Relaxed surfaces of Hg2Tl7 (P-3m1)

Miller indices refer to the conventional cell with roughly a = 5.6 Å, c = 10.1 Å. A slab's termination, or an adsorbate's site, needn't be the most stable one. Unless it was free, the lattice is the bulk crystal's, which may come from another functional.

A (0001) slab (8 Hg and 28 Tl atoms), relaxed in r2SCAN+rVV10:
36
Lattice="5.4447 0 0 0 9.4305 0 0 0 34.2119" pbc="T T F"
Tl 0 9.423 7.422
Hg 2.722 7.905 8.757
Tl 2.722 1.614 8.881
Hg 0 3.126 8.95
Tl 0 6.313 9.042
Tl 2.722 4.709 10.279
Tl 0 0.037 10.67
Tl 2.722 7.819 11.936
Tl 2.722 1.58 12.2
Tl 0 3.213 12.152
Tl 0 6.348 12.427
Tl 2.722 4.692 13.755
Tl 0 0.107 13.897
Tl 2.722 7.879 15.336
Hg 2.722 1.612 15.39
Tl 0 3.164 15.626
Hg 0 6.291 15.574
Tl 2.722 4.814 17.054
Tl 0 9.332 17.158
Tl 2.722 1.552 18.586
Hg 2.722 7.854 18.638
Hg 0 3.103 18.822
Tl 0 6.267 18.876
Tl 2.722 4.608 20.315
Tl 0 0.023 20.457
Tl 2.722 7.797 21.785
Tl 0 3.136 22.012
Tl 2.722 1.502 22.06
Tl 0 6.327 22.276
Tl 2.722 4.679 23.542
Tl 0 0.006 23.933
Tl 2.722 7.833 25.17
Hg 2.722 1.589 25.262
Tl 0 3.101 25.331
Hg 0 6.241 25.455
Tl 2.722 4.722 26.79

A (01-13) slab (8 Hg and 28 Tl atoms), relaxed in r2SCAN+rVV10:
36
Lattice="5.4447 0 0 -2.7224 17.2693 0 0 0 23.4223" pbc="T T F"
Hg -0.006 11.479 7.416
Tl 2.722 5.83 7.462
Tl 2.718 17.066 7.475
Tl 0.004 3.627 7.611
Tl 2.723 9.499 7.563
Tl -0.008 15.063 7.655
Tl 2.722 1.565 7.909
Hg 0.002 7.414 8.04
Tl 2.715 13.032 8.131
Tl 2.718 3.926 10.148
Tl -0.003 9.82 10.142
Hg 2.73 15.466 10.136
Tl 0.003 1.821 10.32
Tl 2.719 7.659 10.375
Tl 0.002 13.412 10.464
Tl -0.005 5.531 10.595
Hg 2.722 11.231 10.661
Tl 0.008 16.998 10.66
Hg 2.723 2.176 12.761
Tl 0.005 7.876 12.827
Tl 2.714 13.678 12.763
Tl 2.726 5.748 13.048
Tl 2.72 17.264 12.958
Tl -0.003 11.586 13.102
Tl 0.003 3.587 13.281
Tl 2.726 9.481 13.274
Hg -0.008 15.21 13.286
Tl 2.73 0.375 15.291
Hg -0.002 5.993 15.382
Tl 2.723 11.842 15.514
Tl -0.004 9.78 15.811
Tl 2.73 15.613 15.767
Tl 2.721 3.908 15.859
Tl 0.005 13.61 15.947
Hg 0.006 1.928 16.006
Tl 2.723 7.577 15.96

A (12-33) slab (22 Hg and 77 Tl atoms), relaxed in r2SCAN+rVV10:
99
Lattice="11.3037 0 0 1.3113 14.3455 0 0 0 30.6099" pbc="T T F"
Hg 11.139 1.024 7.447
Tl 8.372 10.541 7.541
Tl 7.15 13.776 7.527
Tl 10.144 4.311 7.601
Tl 3.914 5.744 7.594
Tl 2.816 8.966 7.578
Tl 4.523 2.524 7.67
Hg 8.562 7.321 7.853
Tl 1.163 12.138 7.955
Tl 5.226 11.06 8.499
Tl 8.251 1.456 8.717
Tl 7.009 4.595 8.799
Hg 1.123 6.17 8.802
Tl 4.041 14.138 8.879
Tl 11.158 9.09 8.953
Tl 5.751 7.963 9.093
Tl 1.606 3.074 9.194
Hg 9.756 12.711 9.371
Hg 2.705 10.977 10.41
Tl 5.417 1.454 10.55
Tl 9.759 6.225 10.599
Tl 11.264 0.073 10.654
Hg 10.015 3.091 10.744
Tl 4.243 4.677 10.721
Tl 8.41 9.549 10.729
Tl 6.907 12.641 10.752
Tl 2.743 7.877 10.918
Tl 6.732 6.602 11.825
Tl 11.207 11.354 11.805
Hg 2.607 1.776 11.898
Tl 8.366 0.205 12.141
Tl 1.282 4.944 12.136
Tl 5.427 9.797 12.086
Tl 7.242 3.482 12.189
Tl 3.989 13.052 12.343
Hg 11.216 8.31 12.414
Tl 11.109 2.077 13.528
Hg 4.066 6.845 13.546
Tl 8.158 11.657 13.504
Tl 5.495 0.485 13.747
Tl 2.611 10.068 13.739
Tl 9.748 5.28 13.815
Tl 8.346 8.462 13.906
Hg 12.507 13.272 13.932
Tl 4.071 3.704 13.967
Tl 1.199 7.058 15.018
Hg 5.296 11.937 14.982
Tl 8.064 2.359 15.084
Tl 2.623 0.794 15.305
Tl 6.811 5.592 15.281
Tl 11.049 10.341 15.329
Tl 9.796 13.573 15.526
Hg 1.26 3.995 15.628
Tl 5.357 8.875 15.592
Tl 2.485 12.229 16.643
Hg 5.353 2.66 16.678
Tl 9.514 7.47 16.704
Tl 8.112 10.652 16.795
Tl 11.053 1.102 16.863
Tl 3.945 5.865 16.871
Tl 9.702 4.275 17.106
Hg 2.491 9.087 17.064
Tl 6.751 13.856 17.082
Hg 6.645 7.623 18.196
Tl 2.568 2.881 18.267
Tl 10.618 12.451 18.421
Tl 8.183 1.382 18.469
Tl 1.129 6.135 18.524
Tl 5.275 10.989 18.474
Hg 3.949 14.157 18.712
Tl 6.653 4.579 18.805
Tl 11.128 9.331 18.785
Tl 3.813 8.055 19.692
Tl 10.953 3.292 19.857
Tl 9.45 6.384 19.881
Tl 2.313 11.255 19.889
Hg 7.846 12.842 19.866
Tl 5.285 1.514 19.956
Tl 8.101 9.707 20.011
Tl 11.132 0.133 20.06
Hg 3.851 4.956 20.2
Hg 8.104 3.222 21.239
Tl 4.95 12.858 21.416
Tl 0.805 7.97 21.517
Tl 2.516 1.794 21.731
Tl 6.702 6.842 21.657
Hg 5.433 9.763 21.808
Tl 10.851 11.338 21.811
Tl 8.298 0.131 21.893
Tl 1.331 4.873 22.111
Tl 5.393 3.795 22.655
Hg 9.298 8.612 22.757
Tl 2.034 13.409 22.94
Tl 3.74 6.967 23.032
Tl 2.642 10.188 23.016
Tl 7.717 11.621 23.009
Tl 10.71 2.157 23.083
Tl 9.488 5.392 23.069
Hg 5.41 0.563 23.162

A (11-20) slab (10 Hg and 35 Tl atoms), relaxed in r2SCAN+rVV10:
45
Lattice="9.4305 0 0 0 9.9059 0 0 0 25.2894" pbc="T T F"
Tl 6.195 1.583 7.154
Tl 3.093 4.788 7.158
Tl 6.338 5.118 7.158
Tl 3.236 8.323 7.154
Tl 0 0 7.294
Hg 3.037 1.623 7.322
Tl 9.381 3.272 7.328
Tl 0.049 6.634 7.328
Hg 6.394 8.283 7.322
Hg 7.823 1.592 9.836
Hg 1.608 8.314 9.836
Tl 4.775 3.299 9.882
Tl 4.656 6.607 9.882
Tl 4.715 0 9.995
Tl 7.847 4.83 9.971
Tl 1.583 5.076 9.971
Tl 1.549 1.666 10.085
Tl 7.882 8.24 10.085
Tl 0 0 12.645
Hg 3.302 1.587 12.645
Tl 6.416 1.676 12.645
Tl 9.425 3.313 12.645
Tl 3.167 4.736 12.645
Tl 6.263 5.17 12.645
Tl 0.006 6.593 12.645
Tl 3.015 8.23 12.645
Hg 6.128 8.319 12.645
Tl 1.549 1.666 15.204
Tl 7.882 8.24 15.204
Tl 4.715 0 15.295
Tl 7.847 4.83 15.319
Tl 1.583 5.076 15.319
Tl 4.775 3.299 15.407
Tl 4.656 6.607 15.407
Hg 7.823 1.592 15.453
Hg 1.608 8.314 15.453
Tl 0 0 17.996
Hg 3.037 1.623 17.967
Tl 9.381 3.272 17.962
Tl 0.049 6.634 17.962
Hg 6.394 8.283 17.967
Tl 6.195 1.583 18.136
Tl 3.093 4.788 18.131
Tl 6.338 5.118 18.131
Tl 3.236 8.323 18.136

A (12-32) slab (20 Hg and 70 Tl atoms), relaxed in r2SCAN+rVV10:
90
Lattice="11.3037 0 0 -5.2452 13.4165 0 0 0 30.7282" pbc="T T F"
Tl 5.612 0.9 7.485
Tl 3.193 12.27 7.486
Tl 5.689 9.979 7.719
Hg 7.445 7.149 7.771
Tl -1.188 5.164 8.027
Hg 1.279 2.507 8.071
Tl 2.558 8.753 8.269
Tl -2.792 12.998 8.409
Tl 0.192 11.107 8.526
Tl 6.971 3.88 8.641
Tl 9.567 1.773 8.741
Tl 4.573 6.305 8.685
Tl -2.626 9.692 9.326
Hg -0.097 7.738 9.567
Hg 5.691 12.485 9.676
Tl 4.131 2.699 9.878
Tl 1.693 5.129 9.855
Tl 6.949 0.369 10.329
Tl 3.062 10.913 10.629
Tl 8.318 6.39 10.767
Tl 5.779 8.824 10.776
Hg -1.151 3.784 11.063
Hg -1.185 12.859 11.089
Tl 1.352 1.643 11.31
Tl 5.278 5.348 11.685
Tl 2.835 7.76 11.732
Tl -0.118 9.959 11.869
Tl 7.283 2.965 12.057
Tl -3.888 11.579 12.136
Tl 9.728 0.498 12.312
Tl -0.006 6.455 12.697
Hg 2.572 4.254 12.852
Hg -2.846 8.743 12.851
Tl 4.351 1.655 13.311
Tl 1.579 12.564 13.388
Tl 4.376 10.607 13.479
Tl 5.594 7.648 13.921
Tl -0.312 3.231 14.089
Tl 8.42 5.567 14.054
Hg 1.355 0.485 14.357
Hg 1.58 9.282 14.453
Tl -1.348 11.824 14.613
Tl 7.89 1.917 15.047
Tl 5.479 4.419 15.113
Tl 2.552 6.424 15.175
Tl -1.241 8.451 15.553
Tl 7.136 10.456 15.615
Tl 4.725 12.958 15.682
Tl 2.659 3.051 16.116
Hg -0.269 5.593 16.275
Hg 5.201 0.974 16.371
Tl 1.623 11.644 16.64
Tl 4.195 9.308 16.674
Tl 7.021 7.227 16.807
Tl 8.239 4.268 17.25
Tl -0.268 2.31 17.341
Tl -3.039 13.22 17.418
Hg 4.157 6.132 17.877
Hg -1.261 10.621 17.876
Tl 1.317 8.42 18.031
Tl 8.132 0.961 18.416
Tl 5.199 3.296 18.592
Tl 5.332 11.909 18.671
Tl 1.429 4.915 18.859
Tl -1.523 7.115 18.996
Tl 7.337 9.527 19.043
Tl -0.04 13.232 19.418
Hg 2.496 2.016 19.639
Hg 2.462 11.091 19.665
Tl 6.836 6.051 19.952
Tl 4.297 8.485 19.961
Tl 9.553 3.962 20.099
Tl -0.393 1.09 20.399
Tl -0.381 9.746 20.873
Tl -2.82 12.176 20.851
Hg 6.924 2.39 21.052
Hg 1.408 7.137 21.162
Tl 3.937 5.183 21.402
Tl -3.262 8.57 22.043
Tl 3.048 13.101 21.987
Tl 5.644 10.995 22.087
Tl 1.119 3.767 22.203
Tl 4.104 1.877 22.32
Tl -1.246 6.122 22.459
Tl 2.499 9.711 22.701
Hg 0.032 12.368 22.658
Tl 6.926 4.896 23.009
Hg 5.17 7.725 22.957
Tl 0.945 0.558 23.243
Tl 9.422 2.605 23.242

A (11-24) slab (18 Hg and 63 Tl atoms), relaxed in r2SCAN+rVV10:
81
Lattice="9.4305 0 0 0 14.721 0 0 0 30.3452" pbc="T T F"
Hg 3.437 0.792 7.465
Tl 6.551 1.33 7.497
Tl 8.948 8.367 7.48
Tl 4.867 12.431 7.882
Tl 7.933 5.287 7.952
Tl 1.76 5.828 8.005
Tl 0.213 2.346 8.201
Tl 2.818 9.532 8.437
Hg 6.121 9.571 8.582
Tl 4.953 6.473 8.841
Tl 1.272 13.971 9.044
Hg 7.608 13.635 9.065
Tl 3.235 3.338 9.318
Tl 9.192 10.861 9.519
Tl 6.277 3.449 9.958
Tl 4.753 0.117 10.375
Hg 1.513 7.597 10.49
Tl 7.861 7.677 10.578
Hg 3.038 11.872 10.586
Tl 0.017 4.463 10.87
Tl 6.172 11.671 11.16
Tl 8.041 1.227 11.263
Tl 1.743 1.525 11.491
Tl 4.564 8.626 11.473
Tl 3.155 5.454 12.027
Hg 6.243 5.651 12.139
Tl 9.376 12.893 12.116
Tl 1.587 9.897 12.602
Tl 4.693 2.44 12.755
Hg 7.925 9.759 12.848
Tl 3.067 13.807 13.143
Tl 6.271 14.256 13.347
Tl 0.086 6.59 13.427
Tl 7.824 3.551 13.847
Hg 1.55 3.555 13.966
Tl 4.712 10.781 14.051
Tl 0.087 0.445 14.543
Hg 3.056 7.761 14.481
Tl 6.224 7.736 14.559
Tl 7.841 12.057 15.061
Tl 4.715 4.652 15.173
Tl 1.589 11.968 15.284
Tl 3.206 1.568 15.786
Tl 9.344 8.859 15.802
Hg 6.375 1.543 15.864
Tl 4.718 13.244 16.294
Hg 7.881 5.749 16.38
Tl 1.607 5.754 16.498
Tl 9.345 2.714 16.918
Tl 3.16 9.769 16.998
Tl 6.363 10.218 17.202
Hg 1.505 14.266 17.497
Tl 4.737 6.864 17.59
Tl 7.844 14.128 17.743
Hg 3.187 3.654 18.206
Tl 0.055 11.132 18.229
Tl 6.275 3.85 18.318
Tl 4.866 0.678 18.873
Tl 7.688 7.779 18.854
Tl 1.39 8.078 19.082
Tl 3.258 12.354 19.185
Tl 9.413 4.842 19.475
Tl 1.57 1.627 19.768
Hg 6.393 12.153 19.759
Hg 7.917 1.707 19.855
Tl 4.678 9.187 19.97
Tl 3.153 5.855 20.388
Tl 0.238 13.164 20.827
Tl 6.195 5.966 21.028
Tl 8.159 10.054 21.301
Hg 1.823 10.39 21.281
Tl 4.478 2.831 21.504
Hg 3.309 14.455 21.763
Tl 6.612 14.493 21.908
Tl 9.218 6.958 22.144
Tl 7.671 3.476 22.34
Tl 1.497 4.017 22.393
Tl 4.564 11.594 22.463
Tl 2.879 7.974 22.849
Tl 0.483 0.937 22.865
Hg 5.993 8.512 22.88

A (21-30) slab (20 Hg and 70 Tl atoms), relaxed in r2SCAN+rVV10:
90
Lattice="9.9059 0 0 0 14.4053 0 0 0 31.6279" pbc="T T F"
Tl 5.525 13.241 7.391
Hg 8.683 13.252 7.355
Tl 2.04 13.176 7.497
Tl 3.308 10.112 7.784
Tl 6.623 10.102 7.87
Tl 0.01 10.291 8.1
Tl 8.362 7.116 8.345
Hg 1.651 7.23 8.444
Tl 4.871 7.204 8.372
Tl 4.906 4.012 8.674
Tl 1.358 4.106 8.92
Hg 8.078 4.059 8.972
Tl 3.389 1.118 9.447
Tl 0.08 0.91 9.484
Tl 6.74 1.122 9.475
Tl 4.471 12.23 10.219
Tl 7.886 12.269 10.316
Hg 1.302 12.266 10.371
Hg 8.403 9.16 10.815
Tl 1.892 9.21 10.911
Tl 5.255 9.233 10.881
Tl 3.313 5.995 11.235
Tl 6.607 6.103 11.256
Tl 0 6.265 11.455
Tl 5.144 3.088 11.818
Hg 1.92 3.069 11.853
Tl 8.632 3.074 11.923
Tl 4.988 14.389 12.43
Tl 1.537 0.043 12.543
Hg 8.211 0.044 12.478
Tl 9.848 11.189 13.103
Tl 6.554 11.357 13.245
Tl 3.251 11.358 13.255
Tl 4.572 8.102 13.729
Hg 1.423 8.194 13.806
Tl 8.018 8.198 13.799
Tl 1.833 5.124 14.309
Tl 5.295 5.095 14.331
Hg 8.456 5.113 14.297
Tl 6.663 2.015 14.8
Tl 3.337 2.052 14.782
Tl 0.043 2.13 14.988
Hg 1.676 13.362 15.479
Tl 4.909 13.444 15.526
Tl 8.405 13.373 15.465
Tl 4.996 10.222 16.102
Hg 8.23 10.304 16.149
Tl 1.501 10.293 16.163
Tl 9.863 7.131 16.64
Tl 3.243 7.246 16.827
Tl 6.569 7.209 16.846
Hg 1.45 4.148 17.331
Tl 8.073 4.137 17.319
Tl 4.611 4.165 17.297
Tl 1.888 1.063 17.829
Hg 8.483 1.066 17.822
Tl 5.334 1.159 17.899
Tl 3.352 12.309 18.383
Tl 6.655 12.308 18.373
Tl 0.058 12.477 18.525
Hg 1.695 9.216 19.15
Tl 8.369 9.217 19.085
Tl 4.918 9.277 19.198
Tl 1.274 6.187 19.705
Tl 4.762 6.173 19.81
Hg 7.986 6.192 19.775
Tl 0 2.996 20.173
Tl 3.299 3.157 20.372
Tl 6.593 3.265 20.393
Tl 4.651 0.028 20.747
Tl 8.014 0.05 20.716
Hg 1.503 0.101 20.813
Tl 2.02 11.397 21.312
Hg 8.604 11.4 21.257
Tl 5.435 11.436 21.409
Tl 9.826 8.351 22.144
Tl 3.166 8.138 22.153
Tl 6.517 8.142 22.181
Hg 1.828 5.202 22.656
Tl 8.548 5.154 22.707
Tl 5 5.248 22.953
Hg 8.255 2.03 23.183
Tl 1.544 2.145 23.283
Tl 5.035 2.056 23.256
Tl 9.896 13.375 23.528
Tl 3.283 13.564 23.758
Tl 6.598 13.554 23.844
Tl 7.866 10.49 24.131
Tl 4.381 10.425 24.237
Hg 1.223 10.414 24.273

A (01-15) slab (12 Hg and 42 Tl atoms), relaxed in r2SCAN+rVV10:
54
Lattice="5.4447 0 0 -2.7224 25.5728 0 0 0 25.2735" pbc="T T F"
Tl -0.003 2.145 7.571
Hg 2.701 14.382 7.644
Tl -0.022 15.926 8.019
Tl -0.015 12.413 8.132
Tl 2.715 24.1 8.113
Tl 2.716 0.214 8.278
Tl -0.006 8.917 8.571
Tl -0.012 22.178 8.668
Hg 2.71 10.611 8.841
Tl 2.715 6.781 9.061
Hg -0.016 18.833 9.136
Tl 2.721 3.264 9.397
Tl 2.709 20.276 9.877
Tl -0.002 4.783 9.987
Tl 2.703 16.928 9.988
Tl -0.007 1.182 10.569
Tl 2.722 13.314 10.601
Hg 0 14.781 10.874
Hg 2.718 23.184 11.039
Tl -0.001 11.265 11.191
Tl -0.004 24.765 11.337
Tl 0.002 7.576 11.536
Tl 2.726 9.263 11.663
Tl -0.005 21.235 11.8
Tl 2.723 5.561 12.16
Tl -0.003 17.665 12.16
Hg 2.724 2.189 12.407
Hg 2.72 19.037 12.866
Tl 0.003 3.561 13.113
Tl 2.722 15.665 13.113
Tl -2.718 25.563 13.473
Tl 2.719 11.963 13.61
Tl -0.002 13.65 13.738
Tl 2.727 22.034 13.936
Tl 0.001 9.961 14.083
Hg 0.005 23.615 14.234
Hg 0 6.445 14.4
Tl 2.723 7.912 14.672
Tl 0.007 20.044 14.705
Tl 2.742 4.297 15.286
Tl 0.002 16.443 15.287
Tl 2.735 0.95 15.397
Tl 2.723 17.962 15.876
Hg 0.016 2.392 16.138
Tl 2.73 14.445 16.213
Hg 2.734 10.615 16.432
Tl 2.735 24.62 16.606
Tl 0.006 12.309 16.702
Tl 2.728 21.011 16.996
Tl 0.015 8.813 17.142
Tl 0.007 22.698 17.161
Tl 0.022 5.3 17.255
Hg 2.744 6.844 17.629
Tl 0.003 19.081 17.702

A (11-24) slab (18 Hg and 63 Tl atoms), relaxed in r2SCAN+rVV10:
81
Lattice="9.4305 0 0 0 14.721 0 0 0 31.5239" pbc="T T F"
Tl 9.193 1.931 7.454
Tl 1.895 14.077 8.089
Hg 8.063 13.809 8.246
Tl 0.106 10.585 8.432
Tl 2.977 3.013 8.473
Tl 6.196 3.746 8.492
Tl 4.999 0.272 8.82
Tl 7.432 7.655 9.22
Hg 1.249 7.697 9.285
Tl 0.033 4.587 9.475
Tl 6.032 11.836 9.541
Hg 2.889 11.659 9.673
Tl 4.3 8.775 9.834
Tl 7.648 1.531 10.382
Tl 3.332 5.651 10.573
Tl 1.319 1.432 10.662
Tl 9.419 12.88 10.947
Hg 6.382 5.423 11.087
Hg 7.831 9.95 11.29
Tl 4.621 2.433 11.502
Tl 1.511 9.775 11.787
Tl 3.257 13.979 11.802
Tl 9.374 6.623 12.124
Tl 6.373 14.029 12.167
Hg 1.646 3.842 12.538
Tl 4.731 10.868 12.604
Tl 7.932 3.492 12.927
Hg 3.155 7.551 13.149
Tl 6.233 7.895 13.085
Tl 9.335 0.364 13.413
Tl 4.712 4.642 13.945
Tl 7.836 11.783 13.875
Tl 1.618 12.251 13.937
Tl 2.976 1.583 14.456
Hg 6.088 1.512 14.556
Tl 9.345 8.772 14.629
Hg 7.718 5.839 15.065
Tl 1.541 5.703 15.158
Tl 4.714 13.106 15.166
Tl 3.154 9.865 15.439
Tl 0 2.638 15.762
Tl 6.277 10.133 16.084
Tl 4.717 6.891 16.358
Tl 7.889 14.294 16.366
Hg 1.712 14.158 16.459
Tl 0.085 11.226 16.895
Hg 3.342 3.764 16.968
Tl 6.455 3.694 17.068
Tl 4.719 0.635 17.579
Tl 7.813 7.747 17.587
Tl 1.595 8.215 17.649
Tl 0.096 4.913 18.111
Tl 3.197 12.102 18.439
Hg 6.276 12.446 18.375
Tl 1.498 1.784 18.597
Tl 4.699 9.129 18.919
Hg 7.784 1.434 18.986
Tl 3.057 5.968 19.357
Tl 0.057 13.374 19.4
Tl 6.173 6.019 19.722
Tl 7.919 10.222 19.737
Tl 4.81 2.843 20.022
Hg 1.6 10.047 20.234
Hg 3.048 14.575 20.437
Tl 0.012 7.117 20.576
Tl 8.111 3.844 20.862
Tl 6.099 14.347 20.951
Tl 1.782 3.746 21.142
Tl 5.131 11.223 21.69
Hg 6.541 8.338 21.851
Tl 9.398 0.69 22.049
Tl 3.398 8.162 21.983
Hg 8.182 12.301 22.238
Tl 1.998 12.342 22.304
Tl 4.432 5.005 22.704
Tl 3.234 1.53 23.032
Tl 6.453 2.264 23.051
Tl 9.324 9.413 23.092
Hg 1.368 6.189 23.278
Tl 7.536 5.921 23.435
Tl 0.238 3.346 24.07

A (01-14) slab (10 Hg and 35 Tl atoms), relaxed in r2SCAN+rVV10 with the first 18 atoms held:
45
Lattice="5.4447 0 0 0 21.3041 0 0 0 25.337" pbc="T T F"
Tl 0 19.777 10.797
Tl 0 16.137 10.967
Tl 2.722 17.69 11.39
Hg 2.722 10.487 11.585
Tl 2.722 14.051 11.56
Tl 0 4.8 12.271
Tl 0 8.349 12.275
Tl 0 11.898 12.278
Tl 2.722 2.647 12.99
Hg 2.722 6.211 12.964
Tl 2.722 20.312 13.16
Tl 0 0.561 13.582
Hg 0 14.661 13.777
Tl 0 18.225 13.752
Tl 2.722 8.975 14.464
Tl 2.722 12.524 14.467
Tl 2.722 16.072 14.471
Hg 0 10.386 15.157
Hg 2.722 1.948 7.492
Tl 0 21.21 7.828
Tl 0 3.46 8.09
Tl 0 17.596 8.087
Tl 2.722 15.427 8.581
Hg 2.722 19.207 8.601
Tl 2.722 11.76 8.759
Tl 0 9.779 9.333
Tl 0 13.408 9.293
Hg 0 6.301 9.406
Tl 2.722 4.31 10.05
Tl 2.722 7.708 10.139
Tl 2.722 0.582 10.281
Hg 0 1.982 10.792
Tl 0 6.957 15.094
Tl 0 3.255 15.265
Tl 2.722 4.801 15.777
Tl 2.722 1.233 16.019
Hg 2.722 18.85 15.952
Tl 0 20.377 16.511
Tl 0 13.208 16.557
Tl 0 16.783 16.779
Hg 2.722 14.716 17.318
Tl 2.722 7.564 17.431
Tl 2.722 11.165 17.413
Tl 0 5.524 17.922
Tl 0 9.184 17.971

A (11-22) slab (16 Hg and 56 Tl atoms), relaxed in r2SCAN+rVV10:
72
Lattice="9.4305 0 0 0 11.3037 0 0 0 34.3258" pbc="T T F"
Tl 6.191 1.944 7.71
Hg 3.112 1.7 7.802
Tl 0.065 2.611 8.162
Tl 3.361 4.63 8.917
Tl 4.973 10.045 8.967
Tl 6.588 4.859 9.131
Hg 7.867 11.295 9.519
Tl 0.272 5.698 9.57
Tl 1.557 10.988 9.601
Hg 6.123 7.543 10.501
Tl 2.927 7.657 10.454
Tl 4.654 1.636 10.726
Tl 9.053 8.595 10.966
Tl 7.826 2.722 11.172
Tl 1.566 2.93 11.162
Tl 4.628 4.606 12.038
Hg 3.259 10.348 12.116
Tl 6.41 10.439 12.253
Tl 7.886 5.734 12.628
Hg 1.634 5.743 12.664
Tl 0.169 0.215 12.753
Tl 4.888 7.457 13.553
Tl 3.176 1.882 13.724
Tl 6.338 2.173 13.868
Tl 1.61 8.545 14.075
Hg 7.932 8.558 14.234
Tl 0.105 3.163 14.373
Tl 4.553 10.297 15.189
Tl 3.108 4.863 15.322
Hg 6.249 4.905 15.309
Tl 7.714 0.036 15.732
Tl 1.462 0.329 15.935
Tl 9.294 6.015 15.922
Hg 3.093 7.674 16.763
Tl 4.628 1.897 16.883
Tl 6.267 7.752 16.889
Tl 7.879 3.054 17.437
Tl 0.087 8.908 17.443
Hg 1.623 3.131 17.563
Tl 4.852 4.79 18.404
Tl 3.253 10.476 18.39
Tl 6.432 10.77 18.593
Tl 1.607 5.943 19.004
Hg 7.897 5.901 19.017
Tl 0.162 0.509 19.137
Tl 4.61 7.643 19.953
Hg 6.214 2.247 20.092
Tl 3.106 2.26 20.251
Tl 7.808 8.633 20.458
Tl 1.539 8.923 20.602
Tl 9.258 3.349 20.772
Tl 4.546 10.591 21.573
Hg 3.081 5.063 21.662
Tl 6.26 5.072 21.698
Tl 7.736 0.367 22.073
Hg 1.456 0.458 22.21
Tl 0.087 6.2 22.287
Tl 3.149 7.876 23.164
Tl 6.32 8.084 23.153
Tl 5.092 2.211 23.36
Tl 0.061 9.169 23.6
Hg 8.023 3.262 23.825
Tl 1.788 3.149 23.872
Tl 3.159 11.122 24.725
Tl 4.443 5.108 24.755
Hg 6.279 10.814 24.807
Tl 7.558 5.947 25.195
Tl 9.173 0.761 25.359
Tl 1.354 6.176 25.409
Tl 4.65 8.195 26.163
Hg 1.603 9.106 26.524
Tl 7.955 8.861 26.616

A (22-41) slab (18 Hg and 63 Tl atoms), relaxed in r2SCAN+rVV10 with the first 30 atoms held:
81
Lattice="9.4305 0 0 4.7153 19.9981 0 0 0 26.3181" pbc="T T F"
Tl 7.859 7.811 11.021
Hg 11.002 7.853 11.027
Tl 4.715 9.443 11.246
Hg 7.859 11.033 11.464
Tl 11.002 11.075 11.47
Tl 4.715 12.697 11.693
Tl 7.859 14.178 11.896
Tl 11.002 14.522 11.943
Tl 4.715 16.003 12.147
Tl 7.859 17.625 12.37
Hg 11.002 17.667 12.376
Tl 4.715 19.257 12.594
Hg 3.144 0.848 12.812
Tl 6.287 0.891 12.818
Tl 9.431 2.513 13.041
Tl 3.144 3.993 13.245
Tl 6.287 4.338 13.292
Tl 9.431 5.819 13.495
Tl 3.144 7.441 13.718
Hg 6.287 7.483 13.724
Tl 9.431 9.073 13.943
Hg 3.144 10.662 14.161
Tl 6.287 10.704 14.167
Tl 9.431 12.326 14.39
Tl 12.574 13.807 14.593
Tl 6.287 14.152 14.64
Tl 9.431 15.632 14.844
Hg 6.287 17.297 15.073
Tl 12.574 17.255 15.067
Tl 9.431 18.886 15.291
Tl 0.208 0.006 7.601
Hg 3.139 1.751 7.617
Tl 6.35 1.951 7.615
Tl 9.466 3.388 7.758
Tl 6.395 5.333 7.848
Tl 3.16 4.942 7.885
Tl 9.503 6.662 8.113
Tl 3.132 8.336 8.34
Hg 6.293 8.408 8.332
Tl 9.337 9.867 8.63
Hg 3.017 11.475 8.712
Tl 6.183 11.594 8.815
Tl 9.395 13.11 9.057
Tl 12.55 14.574 9.173
Tl 6.311 15.016 9.244
Tl 9.442 16.394 9.468
Hg 6.377 18.11 9.626
Tl 12.569 17.918 9.675
Tl 9.355 19.639 9.838
Hg 7.85 1.175 10.164
Tl 1.557 1.402 10.312
Tl 4.739 2.962 10.452
Tl 7.825 4.401 10.565
Tl 1.548 4.729 10.64
Tl 4.702 6.224 10.804
Hg 7.839 0.426 15.529
Tl 1.57 0.56 15.459
Tl 4.784 2.066 15.738
Tl 7.888 3.626 15.894
Tl 1.626 3.9 15.977
Tl 4.742 5.323 16.015
Tl 8.002 7.168 16.35
Hg 1.676 7.06 16.455
Tl 4.791 8.629 16.801
Tl 10.976 10.174 16.848
Hg 7.804 10.216 16.906
Tl 4.664 11.891 17.035
Tl 7.788 13.277 17.309
Tl 10.99 13.537 17.351
Tl 4.684 15.178 17.485
Tl 7.914 16.644 17.722
Hg 11.101 16.629 17.761
Tl 4.851 18.441 17.917
Hg 7.875 19.782 18.143
Tl 11.055 19.725 18.225
Tl 9.357 1.676 18.357
Tl 3.043 2.801 18.642
Tl 6.268 3.042 18.68
Tl 9.349 5.046 18.69
Hg 6.287 6.182 18.761
Tl 3.151 6.084 18.969
